Relaxed structures from a DFT study of an ordered monolayer of the thiol C10H5F17S (R-SH → RS* + ½ H2, R = 1H,1H,2H,2H-perfluorodecyl) on bare TiN(100)

They can include metastable forms, forms that only their symmetry keeps from distorting, and reference structures, such as a clean host or a free molecule. Many lattices were held, and may come from another functional. Learned potentials proposed many of the starting structures, and made any amorphous part.

A slab (20 C, 34 F, 8 H, 24 N, 2 S and 24 Ti atoms), relaxed in rev-vdW-DF2 with the first 24 atoms held:
112
Lattice="4.9708 -3.3138 0 4.9708 7.4561 0 0 0 42" pbc="T T F"
N 2.485 -1.657 1
Ti 4.556 -1.243 1
N 0 0 1
Ti 2.071 0.414 1
N 4.142 0.828 1
Ti 6.213 1.243 1
N 1.657 2.485 1
Ti 3.728 2.9 1
N 5.799 3.314 1
Ti 7.87 3.728 1
N 3.314 4.971 1
Ti 5.385 5.385 1
Ti 2.485 -1.657 3.112
N 4.556 -1.243 3.112
Ti 0 0 3.112
N 2.071 0.414 3.112
Ti 4.142 0.828 3.112
N 6.213 1.243 3.112
Ti 1.657 2.485 3.112
N 3.728 2.9 3.112
Ti 5.799 3.314 3.112
N 7.87 3.728 3.112
Ti 3.314 4.971 3.112
N 5.385 5.385 3.112
Ti 4.545 -1.234 5.207
N 6.629 -0.822 5.239
Ti 2.085 0.403 5.216
Ti 3.746 2.898 5.243
N 9.935 4.139 5.239
Ti 5.388 5.367 5.232
N 4.144 0.826 5.266
Ti 6.209 1.266 5.267
N 8.282 1.657 5.277
N 5.792 3.316 5.29
Ti 7.844 3.726 5.259
N 7.456 5.796 5.26
Ti 4.96 -3.306 7.227
Ti 6.629 -0.816 7.228
N 4.603 -1.277 7.27
N 2.024 0.447 7.256
N 3.689 2.841 7.303
N 5.422 5.436 7.273
Ti 2.496 -1.638 7.374
Ti 4.125 0.783 7.367
Ti 8.285 1.672 7.393
Ti 5.764 3.323 7.403
N 7.867 3.739 7.437
N 6.205 1.238 7.46
S 3.027 -0.365 9.521
S 4.543 4.465 9.563
H 3.147 2.518 9.999
H 4.781 -1.966 10.124
C 3.439 3.416 10.572
C 4.073 -1.324 10.679
H 7.505 0.695 10.78
H 7.615 4.51 11.02
H 4.66 -0.609 11.278
C 8.126 5.306 11.589
H 4.962 2.332 11.702
C 4.12 3.021 11.883
H 2.379 -1.495 12.013
F 2.64 1.187 12.266
F 4.804 7.029 12.283
H 4.519 3.915 12.39
C 8.882 4.671 12.743
C 3.137 2.351 12.826
F 7.026 -0.132 13.044
F 7.498 2.799 13.21
F 4.657 -1.831 13.401
C 7.939 3.968 13.785
F 4.83 1.168 13.988
F 6.847 4.768 13.997
C 3.765 2.004 14.209
F 2.407 0.123 14.71
F 4.238 3.179 14.732
F 4.747 6.243 14.97
C 2.821 1.309 15.247
C 8.584 3.664 15.181
F 1.734 2.108 15.461
F 7.248 1.732 15.641
F 3.947 -2.598 15.75
C 7.675 2.895 16.208
F 4.405 0.02 16.489
F 6.593 3.679 16.489
C 3.48 1.012 16.641
F 4.105 2.139 17.084
F 1.622 -0.381 17.216
F 4.403 4.952 17.328
C 8.394 2.559 17.567
C 2.45 0.568 17.74
F 6.664 1.018 18.139
F 1.709 1.653 18.11
F 8.957 3.696 18.059
C 7.452 1.986 18.681
F 3.414 -1.346 18.775
C 3.134 -0.033 19.021
F 6.656 2.994 19.15
F 4.304 0.619 19.259
F 3.669 3.416 19.542
C 3.268 4.669 19.89
F 0.944 -0.045 20.015
F 4.375 5.416 20.164
C 2.265 0.068 20.325
F 2.472 1.284 20.904
F 6.261 0.619 21.043
F 7.165 5.214 20.993
C 7.439 1.247 21.229
C 2.599 -1.021 21.395
F 3.931 -1.052 21.636
F 7.209 2.468 21.758
F 3.209 3.849 22.112
F 1.956 -0.713 22.546

A slab (20 C, 34 F, 8 H, 24 N, 2 S and 24 Ti atoms), relaxed in rev-vdW-DF2 with the first 24 atoms held:
112
Lattice="4.9708 -3.3138 0 4.9708 7.4561 0 0 0 42" pbc="T T F"
N 2.485 -1.657 1
Ti 4.556 -1.243 1
N 0 0 1
Ti 2.071 0.414 1
N 4.142 0.828 1
Ti 6.213 1.243 1
N 1.657 2.485 1
Ti 3.728 2.9 1
N 5.799 3.314 1
Ti 7.87 3.728 1
N 3.314 4.971 1
Ti 5.385 5.385 1
Ti 2.485 -1.657 3.112
N 4.556 -1.243 3.112
Ti 0 0 3.112
N 2.071 0.414 3.112
Ti 4.142 0.828 3.112
N 6.213 1.243 3.112
Ti 1.657 2.485 3.112
N 3.728 2.9 3.112
Ti 5.799 3.314 3.112
N 7.87 3.728 3.112
Ti 3.314 4.971 3.112
N 5.385 5.385 3.112
Ti 4.561 -1.238 5.236
N 0.001 0.002 5.247
Ti 2.076 0.417 5.232
Ti 6.21 1.237 5.231
Ti 3.726 2.893 5.236
N 5.798 3.313 5.247
Ti 7.87 3.733 5.244
Ti 5.381 5.384 5.243
N 2.487 -1.654 5.27
N 4.14 0.822 5.265
N 1.662 2.49 5.268
N 3.312 4.969 5.267
Ti 9.937 4.141 7.25
N 4.616 -1.272 7.29
N 2.029 0.455 7.279
N 6.156 1.264 7.275
N 3.776 2.853 7.288
Ti 5.797 3.319 7.251
Ti 2.48 -1.65 7.372
Ti 4.113 0.775 7.374
Ti 8.278 1.663 7.371
Ti 1.695 2.532 7.368
N 7.87 3.733 7.417
N 5.38 5.385 7.42
S 7.377 0.695 9.532
S 3.083 -0.39 9.553
H 4.924 -1.944 9.906
H 4.444 2.734 9.906
C 3.817 3.407 10.522
C 4.27 -1.341 10.565
H 4.418 4.286 10.806
H 4.913 -0.614 11.082
H 7.877 4.474 11.078
H 2.856 1.708 11.483
C 3.528 -2.22 11.579
C 3.303 2.677 11.761
F 5.012 6.698 11.875
H 2.857 -1.593 12.184
F 5.443 1.7 12.25
H 2.525 3.28 12.257
C 4.492 -2.952 12.507
F 5.573 -2.148 12.824
C 4.399 2.449 12.78
F 4.938 3.659 13.165
F 3.495 0.439 13.608
F 7.926 3.042 13.582
C 8.811 4.055 13.857
C 3.871 1.691 14.034
F 8.115 5.125 14.349
F 2.758 2.35 14.479
F 5.694 5.998 14.472
F 5.793 0.609 14.925
C 4.824 6.912 14.986
C 4.834 1.524 15.253
F 0.555 0.556 15.387
F 5.436 2.716 15.526
F 3.711 5.013 15.9
C 9.087 2.956 16.242
F 3.268 0.011 16.25
C 4.103 1.045 16.558
F 7.988 3.701 16.558
F 3.366 2.085 17.045
F 6.149 5.48 17.225
F 5.477 -0.709 17.393
C 5.024 6.195 17.526
C 5.08 0.562 17.685
F 6.176 1.374 17.714
F 0.407 0.007 17.873
F 3.896 4.302 18.455
C 4.344 5.544 18.782
F 3.119 0.195 19.004
C 4.424 0.576 19.11
F 8.25 3.005 19.145
F 4.469 1.851 19.595
F 6.129 4.348 19.812
F 6.472 -0.371 19.93
F 4.646 -1.637 19.973
C 5.281 5.39 20.033
C 5.123 -0.372 20.143
F 6.016 6.521 20.231
F 3.658 4.088 21.252
C 4.527 5.113 21.378
C 4.882 0.024 21.635
F 8.828 2.896 21.794
F 3.559 0.199 21.868
F 5.541 1.158 21.957
F 5.445 4.789 22.32
F 5.334 -0.973 22.431

A slab (20 C, 34 F, 8 H, 24 N, 2 S and 24 Ti atoms), relaxed in rev-vdW-DF2 with the first 24 atoms held:
112
Lattice="4.9708 -3.3138 0 4.9708 7.4561 0 0 0 42" pbc="T T F"
N 2.485 -1.657 1
Ti 4.556 -1.243 1
N 0 0 1
Ti 2.071 0.414 1
N 4.142 0.828 1
Ti 6.213 1.243 1
N 1.657 2.485 1
Ti 3.728 2.9 1
N 5.799 3.314 1
Ti 7.87 3.728 1
N 3.314 4.971 1
Ti 5.385 5.385 1
Ti 2.485 -1.657 3.112
N 4.556 -1.243 3.112
Ti 0 0 3.112
N 2.071 0.414 3.112
Ti 4.142 0.828 3.112
N 6.213 1.243 3.112
Ti 1.657 2.485 3.112
N 3.728 2.9 3.112
Ti 5.799 3.314 3.112
N 7.87 3.728 3.112
Ti 3.314 4.971 3.112
N 5.385 5.385 3.112
Ti 4.531 -1.255 5.249
N 6.621 -0.832 5.245
Ti 2.068 0.397 5.221
N 4.143 0.835 5.246
Ti 6.231 1.251 5.218
Ti 3.726 2.928 5.241
N 5.802 3.316 5.25
Ti 7.876 3.718 5.242
Ti 5.4 5.387 5.241
N 3.32 4.974 5.255
N 7.456 5.794 5.26
N 4.971 7.453 5.254
Ti 6.626 -0.814 7.239
Ti 4.129 0.826 7.238
Ti 0.006 -0.005 7.272
N 2.073 0.442 7.32
N 6.193 1.236 7.332
Ti 5.803 3.306 7.255
N 7.872 3.721 7.316
N 5.404 5.376 7.319
N 4.56 -1.241 7.4
N 3.727 2.895 7.389
Ti 2.489 -1.654 7.502
Ti 3.318 4.968 7.477
S 8.295 2.004 9.813
S 7.113 5.825 9.85
H 4.494 -0.99 10.051
H 5.082 3.65 10.083
H 3.466 2.992 10.509
C 4.128 3.87 10.596
C 3.668 -1.159 10.76
H 9.333 4.284 11.246
H 3.453 -0.215 11.285
C 4.021 -2.26 11.765
F 1.291 1.832 12.078
C 4.4 4.208 12.061
H 5.082 5.07 12.121
F 6.214 2.667 12.177
H 8.097 4.925 12.346
H 3.462 4.474 12.573
C 5.088 -1.814 12.743
F 4.207 1.948 12.795
C 5.038 3.051 12.801
F 1.373 -0.464 13.245
F 4.683 -0.676 13.407
C 0.469 0.4 13.812
F 9.268 3.835 14.085
C 5.375 3.403 14.281
F 6.359 4.365 14.255
F 6.853 1.56 14.532
F 4.257 3.943 14.848
F 2.118 1.728 14.876
C 1.05 0.931 15.169
C 5.868 2.236 15.192
F 4.83 1.384 15.427
F 2.596 -0.813 15.661
F 5.061 -1.635 15.782
C 1.501 -0.191 16.178
F 5.458 6.358 16.297
F 7.62 3.344 16.398
C 6.421 2.716 16.582
F 7.223 0.509 16.988
F 5.531 3.601 17.117
F 2.841 1.264 17.499
C 1.85 0.337 17.622
C 6.626 1.56 17.617
F 3.429 -1.371 18.128
F 5.409 1.167 18.083
F 0.746 0.926 18.157
F 3.844 5.252 18.457
C 2.322 -0.762 18.636
C 7.51 1.971 18.844
F 6.301 5.77 18.774
F 7.201 3.244 19.224
F 2.188 3.063 19.676
F 3.725 0.607 20.012
C 2.666 -0.245 20.078
C 7.331 1.039 20.091
F 4.642 3.756 20.542
F 4.017 -2.166 20.63
F 1.597 0.416 20.605
F 6.23 1.43 20.789
C 3.039 -1.37 21.103
C 3.57 4.37 21.078
F 6.935 5.328 21.409
F 3.896 5.645 21.397
F 3.477 -0.774 22.239
F 3.222 3.715 22.21

A slab (20 C, 34 F, 8 H, 28 N, 2 S and 28 Ti atoms), relaxed in rev-vdW-DF2 with the first 28 atoms held:
120
Lattice="-5.7992 7.4561 0 -5.7992 -3.3138 0 0 0 42" pbc="T T F"
Ti -6.214 -1.243 1
N -4.142 -0.829 1
Ti -2.071 -0.414 1
N 0 0 1
N -6.628 0.828 1
Ti -4.557 1.243 1
N -2.485 1.657 1
N -9.113 2.485 1
Ti -7.042 2.9 1
N -4.971 3.314 1
Ti -2.9 3.728 1
Ti -9.527 4.556 1
N -7.456 4.971 1
Ti -5.385 5.385 1
N -6.214 -1.243 3.112
Ti -4.142 -0.829 3.112
N -2.071 -0.414 3.112
Ti 0 0 3.112
Ti -6.628 0.828 3.112
N -4.557 1.243 3.112
Ti -2.485 1.657 3.112
Ti -9.113 2.485 3.112
N -7.042 2.9 3.112
Ti -4.971 3.314 3.112
N -2.9 3.728 3.112
N -9.527 4.557 3.112
Ti -7.456 4.971 3.112
N -5.385 5.385 3.112
Ti -6.237 -1.26 5.209
N -4.145 -0.83 5.24
Ti -2.057 -0.428 5.217
Ti -8.695 0.428 5.243
N -6.617 0.834 5.234
Ti -4.528 1.259 5.224
Ti -7.047 2.914 5.21
Ti -9.542 4.536 5.236
N -0.007 -0.001 5.276
N -2.483 1.657 5.262
N -9.114 2.488 5.27
N -4.967 3.323 5.252
N -7.463 4.963 5.272
Ti -5.388 5.396 5.254
Ti -4.148 -0.821 7.221
Ti -6.618 0.842 7.22
N -6.184 -1.188 7.27
N -2.11 -0.475 7.275
N -6.981 2.87 7.252
Ti -4.93 3.325 7.261
N -9.591 4.59 7.308
Ti -0.059 0.007 7.377
N -8.676 0.422 7.425
N -4.544 1.25 7.391
Ti -2.47 1.658 7.368
Ti -9.129 2.517 7.382
Ti -7.468 4.918 7.369
N -5.394 5.385 7.428
S -1.476 0.736 9.534
H -6.435 2.263 9.601
S -8.405 3.684 9.555
H -5.986 -0.535 9.827
C -7.188 2.573 10.353
C -6.489 -1.249 10.507
F -4.438 3.699 10.491
H -7.739 1.668 10.652
F -5.99 5.267 10.662
H -4.654 -2.345 10.925
H -7.284 -0.712 11.048
C -5.451 4.184 11.323
C -5.488 -1.875 11.475
C -6.482 3.117 11.598
F -4.239 0.149 11.841
H -5.986 -2.67 12.055
H -5.964 2.282 12.099
F -9.695 2.452 12.191
H -7.212 3.527 12.31
C -4.916 -0.886 12.467
C -4.79 4.81 12.597
F -8.749 5.283 12.687
F -3.233 3.015 12.842
F -5.928 -0.298 13.208
F -5.79 5.432 13.294
C -3.932 -1.589 13.447
C -4.05 3.835 13.572
F -2.212 -0.02 13.938
F -7.889 1.79 14.016
F -4.64 -2.582 14.077
F -4.987 3.064 14.202
C -3.218 -0.722 14.539
C -8.974 1.259 14.653
F -4.099 0.168 15.082
F -9.711 2.273 15.193
F -7.807 4.762 15.162
F -2.06 2.562 15.289
C -8.441 5.845 15.708
C -8.472 0.344 15.826
F -6.362 6.994 15.943
F -6.401 1.527 16.109
F -3.695 -2.044 16.456
F -3.758 3.255 16.547
C -1.638 -0.882 16.666
C -7.47 1.054 16.81
F -2.28 0.204 17.194
F -6.247 4.608 17.313
F -6.141 -0.843 17.38
F -8.122 2.111 17.386
C -6.91 5.678 17.847
C -6.911 0.132 17.946
F -10.688 3.625 18.141
F -4.96 1.465 18.419
F -7.942 -0.449 18.624
F -7.971 5.222 18.574
C -5.936 6.408 18.834
C -6.018 0.864 19.004
F -4.548 4.524 19.411
F -0.813 -0.042 19.462
F -6.728 1.789 19.687
F -5.559 -0.061 19.88
C -5.323 5.492 19.947
F -10.353 2.95 20.749
F -6.288 4.917 20.697

A slab (20 C, 34 F, 8 H, 28 N, 2 S and 28 Ti atoms), relaxed in rev-vdW-DF2 with the first 28 atoms held:
120
Lattice="-5.7992 7.4561 0 -5.7992 -3.3138 0 0 0 42" pbc="T T F"
Ti -6.214 -1.243 1
N -4.142 -0.829 1
Ti -2.071 -0.414 1
N 0 0 1
N -6.628 0.828 1
Ti -4.557 1.243 1
N -2.485 1.657 1
N -9.113 2.485 1
Ti -7.042 2.9 1
N -4.971 3.314 1
Ti -2.9 3.728 1
Ti -9.527 4.556 1
N -7.456 4.971 1
Ti -5.385 5.385 1
N -6.214 -1.243 3.112
Ti -4.142 -0.829 3.112
N -2.071 -0.414 3.112
Ti 0 0 3.112
Ti -6.628 0.828 3.112
N -4.557 1.243 3.112
Ti -2.485 1.657 3.112
Ti -9.113 2.485 3.112
N -7.042 2.9 3.112
Ti -4.971 3.314 3.112
N -2.9 3.728 3.112
N -9.527 4.557 3.112
Ti -7.456 4.971 3.112
N -5.385 5.385 3.112
Ti -6.24 -1.254 5.218
N -4.149 -0.83 5.244
Ti -2.074 -0.409 5.241
Ti -8.696 0.413 5.228
N -6.621 0.829 5.248
Ti -4.53 1.251 5.22
Ti -7.052 2.903 5.224
Ti -9.516 4.549 5.216
Ti -5.388 5.382 5.245
N -2.485 1.656 5.259
N -9.115 2.486 5.268
N -4.971 3.315 5.253
N -7.456 4.969 5.275
N -5.8 7.452 5.25
Ti -4.137 -0.815 7.235
Ti -6.633 0.815 7.25
N -6.192 -1.251 7.326
Ti -0.022 -0.01 7.25
N -8.702 0.443 7.345
N -4.569 1.231 7.339
N -6.99 2.861 7.286
Ti -4.952 3.316 7.255
N -9.578 4.593 7.266
N -2.08 -0.42 7.414
Ti -9.111 2.519 7.377
Ti -7.467 4.931 7.374
N -5.388 5.382 7.418
Ti -2.485 1.667 7.46
S -8.5 3.785 9.553
H -6.718 2.167 9.782
S -2.499 2.257 9.79
H -1.49 0.057 10.141
C -7.387 2.688 10.492
C -1.841 0.871 10.796
H -8.024 1.922 10.961
H -5.685 -1.517 11.078
H -5.771 4.042 11.087
H -2.666 0.476 11.41
C -6.555 3.418 11.549
C -6.512 -1.918 11.687
F -5.182 1.468 11.744
F -5.331 6.776 11.864
H -7.189 4.075 12.166
H -6.886 -1.094 12.316
C -5.905 2.401 12.472
C -5.947 -2.991 12.599
F -3.914 3.631 12.834
F -3.873 -1.874 12.866
F -6.881 1.695 13.149
F -1.156 -0.283 13.318
C -4.943 3.039 13.522
C -4.901 -2.408 13.606
F -3.665 1.067 13.914
F -9.389 3.098 13.975
F -5.643 4.015 14.182
F -5.52 -1.39 14.283
C -4.339 2.053 14.584
C -10.091 4.056 14.656
F -8.094 -0.081 14.919
F -8.094 5.305 15.028
F -5.367 1.494 15.283
F -5.312 6.774 15.336
C -3.347 2.708 15.611
C -9.127 4.727 15.705
F -2.097 0.72 16.042
F -7.84 2.755 16.127
F -4.002 3.716 16.259
F -4.02 -1.759 16.373
C -2.779 1.709 16.69
C -8.534 3.736 16.775
F -6.563 -0.376 17.076
F -6.522 4.975 17.143
F -3.823 1.156 17.372
F -9.567 3.172 17.465
C -7.611 -0.944 17.738
C -7.569 4.416 17.815
F -0.534 0.387 18.169
F -6.255 2.469 18.278
F -8.294 0.03 18.412
F -8.254 5.4 18.472
C -1.232 1.375 18.802
C -6.983 3.445 18.896
F -4.99 -0.731 19.244
F -4.985 4.72 19.357
F -2.257 0.814 19.508
F -8.003 2.865 19.594
C -6.059 -1.291 19.846
C -6.041 4.125 19.948
F -6.691 -0.352 20.585
F -5.624 -2.27 20.675
F -6.71 5.045 20.679
F -5.582 3.163 20.784

A slab (20 C, 34 F, 8 H, 28 N, 2 S and 28 Ti atoms), relaxed in rev-vdW-DF2 with the first 28 atoms held:
120
Lattice="-5.7992 7.4561 0 -5.7992 -3.3138 0 0 0 42" pbc="T T F"
Ti -6.214 -1.243 1
N -4.142 -0.829 1
Ti -2.071 -0.414 1
N 0 0 1
N -6.628 0.828 1
Ti -4.557 1.243 1
N -2.485 1.657 1
N -9.113 2.485 1
Ti -7.042 2.9 1
N -4.971 3.314 1
Ti -2.9 3.728 1
Ti -9.527 4.556 1
N -7.456 4.971 1
Ti -5.385 5.385 1
N -6.214 -1.243 3.112
Ti -4.142 -0.829 3.112
N -2.071 -0.414 3.112
Ti 0 0 3.112
Ti -6.628 0.828 3.112
N -4.557 1.243 3.112
Ti -2.485 1.657 3.112
Ti -9.113 2.485 3.112
N -7.042 2.9 3.112
Ti -4.971 3.314 3.112
N -2.9 3.728 3.112
N -9.527 4.557 3.112
Ti -7.456 4.971 3.112
N -5.385 5.385 3.112
Ti -6.24 -1.253 5.241
N -4.148 -0.831 5.244
Ti -2.064 -0.408 5.231
N -6.624 0.83 5.247
Ti -4.534 1.257 5.209
Ti -7.056 2.9 5.246
Ti -2.909 3.738 5.219
Ti -9.526 4.539 5.207
N -7.448 4.973 5.249
Ti -5.357 5.377 5.241
N -2.485 1.66 5.262
N -9.108 2.488 5.254
N -4.974 3.31 5.276
N -5.797 7.451 5.26
Ti -4.147 -0.83 7.232
Ti -6.643 0.829 7.244
N -8.676 0.456 7.281
N -4.589 1.204 7.281
Ti -4.925 3.295 7.334
Ti -11.596 4.142 7.28
N -9.52 4.591 7.291
Ti -7.445 4.964 7.255
N -6.215 -1.247 7.411
N -2.073 -0.422 7.383
Ti -2.502 1.633 7.395
Ti -9.129 2.503 7.436
N -7.027 2.896 7.389
N -5.392 5.368 7.369
H -8.272 4.974 9.534
S -3.457 2.066 9.636
S -9.496 2.894 9.807
H -7.818 0.674 9.871
H -7.201 3.628 10.084
H -6.958 -0.87 10.228
C -8.188 4.098 10.22
C -7.886 -0.302 10.391
F -7.131 6.634 11.404
C -8.344 4.591 11.661
F -5.968 4.791 11.848
H -9.264 5.187 11.782
C -8.095 -0.071 11.889
F -6.616 1.801 11.896
H -3.166 3.898 12.066
C -7.164 5.439 12.103
F -5.74 -0.207 12.267
H -8.416 3.722 12.332
H -2.474 2.285 12.404
C -6.863 0.575 12.493
F -11.343 4.153 13.521
C -7.203 5.747 13.631
F -2.472 -0.882 13.874
C -6.972 0.809 14.031
F -5.012 2.194 14.027
F -7.926 1.772 14.241
F -7.415 4.555 14.268
F -4.924 5.466 14.265
C -5.932 6.391 14.271
F -7.411 -0.355 14.601
F -4.84 0.108 14.778
C -5.638 1.215 14.751
F -0.99 0.623 15.733
F -9.694 4.324 15.772
C -6.155 6.872 15.757
C -5.821 1.739 16.222
F -6.503 2.918 16.182
F -3.798 2.99 16.359
F -6.947 5.973 16.411
C -10.62 3.712 16.566
F -6.56 0.823 16.917
F -10.17 2.469 16.905
F -3.718 0.854 16.964
C -4.474 1.988 16.995
F -5.035 -1.58 17.544
C -10.777 4.554 17.88
F -8.426 4.18 18.236
F -0.345 0.064 18.496
C -4.656 2.398 18.5
F -5.557 3.419 18.592
F -8.811 0.801 18.727
F -2.304 2.021 18.869
C -9.606 4.343 18.905
F -5.144 1.324 19.191
C -3.324 2.871 19.184
F -3.08 -0.856 19.301
F -9.864 3.22 19.633
C -3.615 -1.932 19.911
F -4.801 -1.587 20.466
C -3.393 2.949 20.745
F -8.574 5.129 20.895
F -4.466 3.669 21.145
F -8.07 0.241 21.195
F -3.462 1.716 21.293

A slab (10 C, 17 F, 4 H, 16 N, 1 S and 16 Ti atoms), relaxed in rev-vdW-DF2 with the first 16 atoms held:
64
Lattice="4.9708 -3.3138 0 3.3138 4.9708 0 0 0 42" pbc="T T F"
N 2.485 -1.657 1
Ti 4.556 -1.243 1
N 0 0 1
Ti 2.071 0.414 1
N 4.142 0.828 1
Ti 6.213 1.243 1
N 1.657 2.485 1
Ti 3.728 2.9 1
Ti 2.485 -1.657 3.112
N 4.556 -1.243 3.112
Ti 0 0 3.112
N 2.071 0.414 3.112
Ti 4.142 0.828 3.112
N 6.213 1.243 3.112
Ti 1.657 2.485 3.112
N 3.728 2.9 3.112
Ti 4.544 -1.234 5.232
N 6.629 -0.825 5.243
Ti 2.086 0.406 5.236
Ti 3.747 2.885 5.245
N 3.311 4.967 5.244
N 2.487 -1.655 5.275
N 4.14 0.827 5.273
Ti 6.191 1.256 5.261
Ti 6.63 -0.811 7.242
Ti 3.304 4.954 7.241
N 4.604 -1.273 7.278
N 2.023 0.443 7.286
Ti 2.505 -1.644 7.392
Ti 4.121 0.82 7.39
N 3.727 2.901 7.416
N 6.214 1.243 7.451
S 3.193 -0.305 9.563
H 5.372 -1.346 9.691
C 4.614 -1.038 10.438
F 2.533 3.129 10.818
H 4.292 -1.946 10.967
H 5.263 0.978 10.967
C 5.203 -0.024 11.425
C 6.606 -0.413 11.856
F 1.708 1.558 12.16
H 4.558 0.058 12.313
F 4.448 3.782 12.627
F 6.966 1.72 12.832
C 7.087 0.377 13.111
C 3.577 3.419 13.612
F 3.711 2.077 13.845
F 6.22 0.073 14.125
F 2.982 -0.639 14.46
F 0.475 0.549 14.734
C 3.956 4.18 14.939
C 2.114 -1.037 15.437
F 5.592 2.596 15.656
F 3.106 3.773 15.926
F 4.836 -0.21 16.336
F 2.375 1.072 16.529
C 2.483 -0.269 16.762
C 3.93 -0.556 17.292
F 4.056 -1.888 17.568
F 1.602 -0.619 17.744
F 4.259 1.555 18.41
C 4.325 0.219 18.593
F 5.601 -0.109 18.906
F 3.526 -0.123 19.627

A slab (10 C, 17 F, 4 H, 16 N, 1 S and 16 Ti atoms), relaxed in rev-vdW-DF2 with the first 16 atoms held:
64
Lattice="4.9708 -3.3138 0 3.3138 4.9708 0 0 0 42" pbc="T T F"
N 2.485 -1.657 1
Ti 4.556 -1.243 1
N 0 0 1
Ti 2.071 0.414 1
N 4.142 0.828 1
Ti 6.213 1.243 1
N 1.657 2.485 1
Ti 3.728 2.9 1
Ti 2.485 -1.657 3.112
N 4.556 -1.243 3.112
Ti 0 0 3.112
N 2.071 0.414 3.112
Ti 4.142 0.828 3.112
N 6.213 1.243 3.112
Ti 1.657 2.485 3.112
N 3.728 2.9 3.112
Ti 4.541 -1.247 5.233
N 4.141 0.829 5.245
Ti 6.209 1.265 5.25
Ti 3.742 2.907 5.238
N 4.97 -3.314 5.251
N 2.485 -1.657 5.263
Ti 2.074 0.388 5.259
N 1.657 2.484 5.254
Ti 4.968 -3.312 7.277
N 4.58 -1.228 7.33
Ti 4.137 0.829 7.257
Ti 1.657 2.485 7.251
N 2.064 0.42 7.4
N 6.209 1.222 7.371
N 3.711 2.895 7.364
Ti 5.8 3.297 7.473
H 3.163 0.462 9.624
S 6.093 3.035 9.846
C 3.139 -0.254 10.466
F 1.851 2.475 10.782
H 4.131 -0.258 10.937
H 1.058 0.087 11.049
C 2.072 0.199 11.468
C 2.262 1.658 11.838
F 3.59 1.946 12.06
H 2.125 -0.421 12.376
F 6.252 1.081 12.633
F 5.104 -1.442 12.864
C 1.469 2.074 13.117
C 6.643 0.23 13.625
F 3.004 3.736 13.873
F 1.848 1.221 14.118
F 5.723 2.925 14.487
F 4.517 0.422 14.697
C 5.852 0.582 14.94
C 6.09 2.047 15.467
F 7.42 2.205 15.729
F 6.229 -0.287 15.922
F 1.935 -0.207 16.372
F 3.951 2.306 16.502
C 5.286 2.405 16.773
C 2.251 -1.125 17.327
F 3.576 -1.006 17.641
F 5.604 1.511 17.755
F 3.426 4.157 18.399
C 1.444 -0.743 18.613
F 1.759 0.532 18.944
F 5.079 3.422 19.65

A slab (10 C, 17 F, 4 H, 16 N, 1 S and 16 Ti atoms), relaxed in rev-vdW-DF2 with the first 16 atoms held:
64
Lattice="5.7992 3.3138 0 -4.9708 3.3138 0 0 0 42" pbc="T T F"
N 0 0 1
N -2.485 1.657 1
Ti -0.414 2.071 1
N 1.657 2.485 1
Ti 3.728 2.9 1
Ti -2.9 3.728 1
N -0.828 4.142 1
Ti 1.243 4.556 1
Ti 0 0 3.112
Ti -2.485 1.657 3.112
N -0.414 2.071 3.112
Ti 1.657 2.485 3.112
N 3.728 2.9 3.112
N -2.9 3.728 3.112
Ti -0.828 4.142 3.112
N 1.243 4.557 3.112
Ti -0.426 2.05 5.213
N 1.656 2.486 5.245
Ti 3.739 2.919 5.213
Ti -2.914 3.703 5.245
N -0.828 4.142 5.242
N -0.001 0.001 5.271
Ti 1.258 4.583 5.253
N 3.314 4.968 5.275
Ti 1.656 2.488 7.237
Ti -0.828 4.145 7.233
N -0.386 2.119 7.27
N 3.696 2.848 7.269
Ti -0.003 0.019 7.381
N -2.898 3.731 7.413
N 1.242 4.555 7.436
Ti 3.324 4.95 7.384
S -1.122 0.947 9.549
H -1.079 5.293 9.739
C 4.022 2.816 10.451
H 3.032 3.048 10.866
F 0.484 3.52 10.884
H 1.073 5.948 11.261
C 0.033 5.749 11.569
C -0.049 4.278 11.919
F -1.357 3.872 12.079
H 4.805 3.039 12.468
F 1.135 1.629 12.767
F 2.06 4.227 12.99
C 0.737 3.93 13.222
C 0.646 2.455 13.74
F -0.666 2.144 13.96
F 0.274 4.755 14.212
F -3.205 3.18 14.681
F 2.764 2.457 14.839
C 1.444 2.194 15.073
C -3.651 4.047 15.635
F 0.003 0.48 15.892
F 0.982 3.047 16.032
F 3.253 4.758 16.596
F -1.514 4.006 16.706
C -2.838 3.788 16.956
C -2.993 2.336 17.526
F 1.491 5.4 17.793
F 1.718 1.349 17.92
F -0.88 2.274 18.685
C -2.202 2.054 18.846
F 3.415 4.067 19.177
F -2.655 2.823 19.86
